Relaxed structures: Im-3m Li(111) on P63/mmc CuS(0001)

4 cells of Li(111) on 7 of CuS(0001), with [01-1] along [5-4-10]; the film is strained by +1.1% and +1.1% in the plane and −0.4% along its normal. The learned potential PET-MAD placed the film on the substrate, for up to three pairs of terminations. DFT then relaxed up to 6 Å on each side of the interface, with the rest of the substrate held and the rest of the film rigid, and the same atoms of each slab alone.

The interface (Cu42Li48S42), relaxed in r2SCAN+rVV10:
132
Lattice="-1.8775 9.7557 0 -7.5099 -6.5038 0 0 0 40.32" pbc="T T F"
Cu -7.535 -4.348 7.423
Cu -5.657 -1.096 7.423
Cu -1.903 -1.096 7.423
Cu -7.535 2.156 7.423
Cu -3.78 2.156 7.423
Cu -5.657 5.407 7.423
Cu -1.903 5.407 7.423
S -5.656 -3.265 7.622
S -7.534 -0.014 7.622
S -3.779 -0.014 7.622
S -0.024 -0.013 7.622
S -5.656 3.238 7.622
S -1.901 3.238 7.622
S -3.779 6.49 7.622
S -5.655 -3.251 9.808
S -7.533 0.001 9.808
S -3.778 0.001 9.808
S -0.023 0.001 9.808
S -5.655 3.253 9.808
S -1.9 3.253 9.808
S -3.778 6.505 9.808
Cu -7.534 -2.167 10.496
Cu -3.779 -2.167 10.496
Cu -5.657 1.084 10.496
Cu -1.902 1.084 10.496
Cu -7.534 4.336 10.496
Cu -3.779 4.336 10.496
Cu -1.902 7.588 10.496
Cu -7.51 -4.336 12.803
S -7.51 -2.168 12.803
S -3.755 -2.168 12.803
Cu -5.632 -1.084 12.803
Cu -1.877 -1.084 12.803
S -5.632 1.084 12.803
S -1.877 1.084 12.803
Cu -7.51 2.168 12.803
Cu -3.755 2.168 12.803
S -7.51 4.336 12.803
S -3.755 4.336 12.803
Cu -5.632 5.42 12.803
Cu -1.877 5.42 12.803
S -1.877 7.588 12.803
Cu -7.51 -2.168 15.127
Cu -3.755 -2.168 15.127
Cu -5.632 1.084 15.127
Cu -1.877 1.084 15.127
Cu -7.51 4.336 15.127
Cu -3.755 4.336 15.127
Cu -1.877 7.588 15.127
S -5.632 -3.252 15.822
S -7.51 0 15.822
S -3.755 0 15.822
S 0 0 15.822
S -5.632 3.252 15.822
S -1.877 3.252 15.822
S -3.755 6.504 15.822
S -5.642 -3.26 17.936
S -7.511 0.002 17.901
S -0.003 0.004 17.948
S -5.647 3.272 17.941
S -3.764 6.511 17.935
S -3.767 -0.003 17.954
S -1.883 3.263 17.958
Cu -5.659 -1.092 18.591
Cu -7.514 2.157 18.587
Cu -3.78 2.188 18.575
Cu -5.639 5.439 18.616
Cu -1.878 5.447 18.592
Cu -7.514 -4.335 18.679
Cu -1.894 -1.079 18.671
Cu -1.956 1.165 20.024
Cu -7.498 -2.238 20.248
Cu -1.933 7.655 20.215
Cu -5.459 1.185 20.282
Cu -3.699 -2.083 20.785
S -5.676 -1.023 20.892
S -7.466 2.112 20.89
S -5.632 5.464 20.906
S -1.838 5.471 20.895
Cu -7.534 4.337 21.029
Cu -3.758 4.296 20.959
S -1.845 -0.943 21.148
S -7.579 -4.351 21.166
S -3.66 2.141 21.363
Li -3.423 6.599 22.139
Li -5.773 -2.946 22.175
Li -7.515 -0.019 22.178
Li -4.209 0.026 22.299
Li -9.18 2.652 22.317
Li -1.507 3.683 22.288
Li -5.866 2.724 22.411
Li -1.794 1.079 22.575
Li -5.567 5.33 23.148
Li -6.662 -4.901 24.001
Li -3.637 2.988 23.958
Li -2.659 -1.513 24.108
Li -4.833 0.526 25.223
Li -0.814 3.821 25.234
Li -1.736 8.498 25.204
Li -5.602 5.405 25.549
Li -2.872 5.831 25.537
Li -5.498 -2.257 25.593
Li -1.824 1.02 25.731
Li -6.533 2.802 25.671
Li -6.551 -4.919 27.024
Li -7.487 -0.076 26.954
Li -3.71 3.178 26.982
Li -2.762 -1.706 27.052
Li -4.664 0.446 28.145
Li -0.909 3.698 28.145
Li -5.603 5.324 28.145
Li -1.848 8.576 28.145
Li -5.601 -2.258 29.013
Li -1.846 0.994 29.013
Li -6.54 2.62 29.013
Li -2.785 5.872 29.013
Li -6.541 -4.965 30.139
Li -2.786 -1.713 30.139
Li -7.479 -0.087 30.139
Li -3.725 3.165 30.139
Li -4.662 0.453 31.174
Li -0.908 3.704 31.174
Li -5.601 5.33 31.174
Li -1.846 8.582 31.174
Li -5.604 -2.251 31.824
Li -1.849 1 31.824
Li -6.543 2.626 31.824
Li -2.788 5.878 31.824
Li -6.542 -4.959 33.133
Li -2.787 -1.707 33.133
Li -7.481 -0.081 33.133
Li -3.726 3.171 33.133

The strained slab of Im-3m Li(111) alone (Li48), relaxed in r2SCAN+rVV10:
48
Lattice="-1.8775 9.7557 0 -7.5099 -6.5038 0 0 0 25.6" pbc="T T F"
Li -4.655 0.496 7.265
Li -0.9 3.748 7.265
Li -5.593 5.374 7.265
Li -1.839 8.626 7.265
Li -5.595 -2.215 8.47
Li -1.84 1.036 8.47
Li -6.533 2.662 8.47
Li -2.778 5.914 8.47
Li -6.534 -4.928 9.16
Li -2.779 -1.676 9.16
Li -7.473 -0.05 9.16
Li -3.718 3.202 9.16
Li -4.657 0.493 10.267
Li -0.902 3.745 10.267
Li -5.596 5.371 10.267
Li -1.841 8.623 10.267
Li -5.598 -2.219 11.325
Li -1.843 1.033 11.325
Li -6.536 2.659 11.325
Li -2.781 5.91 11.325
Li -6.537 -4.927 12.239
Li -2.782 -1.675 12.239
Li -7.476 -0.049 12.239
Li -3.721 3.203 12.239
Li -4.661 0.491 13.315
Li -0.906 3.743 13.315
Li -5.6 5.369 13.315
Li -1.845 8.621 13.315
Li -5.598 -2.213 14.183
Li -1.843 1.039 14.183
Li -6.537 2.665 14.183
Li -2.782 5.917 14.183
Li -6.538 -4.92 15.308
Li -2.783 -1.668 15.308
Li -7.476 -0.042 15.308
Li -3.721 3.21 15.308
Li -4.659 0.498 16.344
Li -0.904 3.75 16.344
Li -5.598 5.376 16.344
Li -1.843 8.627 16.344
Li -5.601 -2.206 16.993
Li -1.846 1.046 16.993
Li -6.54 2.672 16.993
Li -2.785 5.924 16.993
Li -6.539 -4.913 18.303
Li -2.784 -1.662 18.303
Li -7.478 -0.036 18.303
Li -3.723 3.216 18.303
